Relaxed crystal structures

IrCuBe2 (P4/mmm), relaxed in r2SCAN:
{"group": "P4/mmm", "cell": {"a": 2.816, "c": 5.256}, "sites": [["Ir", "1a", 0, 0, 0], ["Cu", "1b", 0, 0, 0.5], ["Be", "2h", 0.5, 0.5, 0.2362]]}

IrCuBe2 (P4/mmm), relaxed in r2SCAN:
{"group": "P4/mmm", "cell": {"a": 3.812, "c": 2.814}, "sites": [["Ir", "1a", 0, 0, 0], ["Cu", "1c", 0.5, 0.5, 0], ["Be", "2e", 0, 0.5, 0.5]]}

TiCoIrBe (F-43m), relaxed in r2SCAN:
{"group": "F-43m", "cell": {"a": 5.762}, "sites": [["Ir", "4a", 0, 0, 0], ["Co", "4b", 0.5, 0.5, 0.5], ["Be", "4c", 0.25, 0.25, 0.25], ["Ti", "4d", 0.75, 0.75, 0.75]]}

CoIrB2 (P-6m2), relaxed in r2SCAN:
{"group": "P-6m2", "cell": {"a": 3.299, "c": 3.947}, "sites": [["Ir", "1c", "1/3", "2/3", 0], ["Co", "1f", "2/3", "1/3", 0.5], ["B", "2g", 0, 0, 0.2636]]}

RhIrBeSi (F-43m), relaxed in PBEsol:
{"group": "F-43m", "cell": {"a": 5.704}, "sites": [["Ir", "4a", 0, 0, 0], ["Rh", "4b", 0.5, 0.5, 0.5], ["Be", "4c", 0.25, 0.25, 0.25], ["Si", "4d", 0.75, 0.75, 0.75]]}

NiIrBeB (P3m1), relaxed in r2SCAN:
{"group": "P3m1", "cell": {"a": 3.385, "c": 4.037}, "sites": [["Ir", "1b", "1/3", "2/3", 0], ["Ni", "1c", "2/3", "1/3", 0.5362], ["Be", "1a", 0, 0, 0.2992], ["B", "1a", 0, 0, 0.8009]]}
